Relaxed structures from a DFT study of the gas-phase ligand exchange WO2Cl2 + Zn(C2H5)2 → WO2(C2H5)Cl + Zn(C2H5)Cl

They can include metastable forms and fragments. Learned potentials proposed many of the starting structures.

A free molecule (2 C, 1 Cl, 5 H, 2 O and 1 W atoms, singlet), relaxed in ωB97X-D3(BJ):
11
pbc="F F F"
W 1.414 -0.691 -0.103
C -0.526 -0.265 0.565
H -0.518 -0.106 1.655
H -1.111 -1.187 0.383
C -1.102 0.941 -0.188
H -1.064 0.803 -1.282
H -2.159 1.105 0.079
H -0.547 1.86 0.052
Cl 1.361 -1.263 -2.299
O 2.283 0.727 0.221
O 1.97 -1.926 0.916

The products' complex (4 C, 2 Cl, 10 H, 2 O, 1 W and 1 Zn atoms, singlet), relaxed in ωB97X-D3(BJ):
20
pbc="F F F"
W -0.223 -0.028 -2.068
Cl -0.713 2.097 -2.754
Cl -0.897 1.045 0.317
O 1.287 -0.32 -1.233
O -0.017 -0.762 -3.57
Zn 1.268 0.397 0.664
C 2.624 0.414 2.07
H 2.989 -0.62 2.2
H 3.489 0.988 1.694
C 2.14 0.988 3.408
H 1.796 2.03 3.307
H 2.938 0.982 4.171
H 1.295 0.411 3.82
C -1.709 -1.389 -1.45
H -1.546 -2.364 -1.931
H -1.734 -1.517 -0.36
C -2.989 -0.713 -1.97
H -3.201 0.229 -1.439
H -3.86 -1.373 -1.824
H -2.936 -0.495 -3.051

The reactants' complex (4 C, 2 Cl, 10 H, 2 O, 1 W and 1 Zn atoms, singlet), relaxed in ωB97X-D3(BJ):
20
pbc="F F F"
W -1.54 1.628 -0.42
Cl -2.917 2.801 0.911
Cl -2.024 1.888 -2.597
O 0.056 2.106 -0.137
O -1.639 -0.013 -0.022
Zn 0.98 -0.48 0.127
C 1.075 -0.439 2.085
H 2.105 -0.156 2.371
H 0.947 -1.473 2.454
C 0.075 0.484 2.797
H 0.202 1.537 2.494
H -0.969 0.203 2.578
H 0.184 0.455 3.895
C 1.045 -0.632 -1.833
H 2.078 -0.903 -2.12
H 0.889 0.368 -2.281
C 0.062 -1.638 -2.453
H -0.987 -1.386 -2.225
H 0.227 -2.659 -2.07
H 0.15 -1.69 -3.553
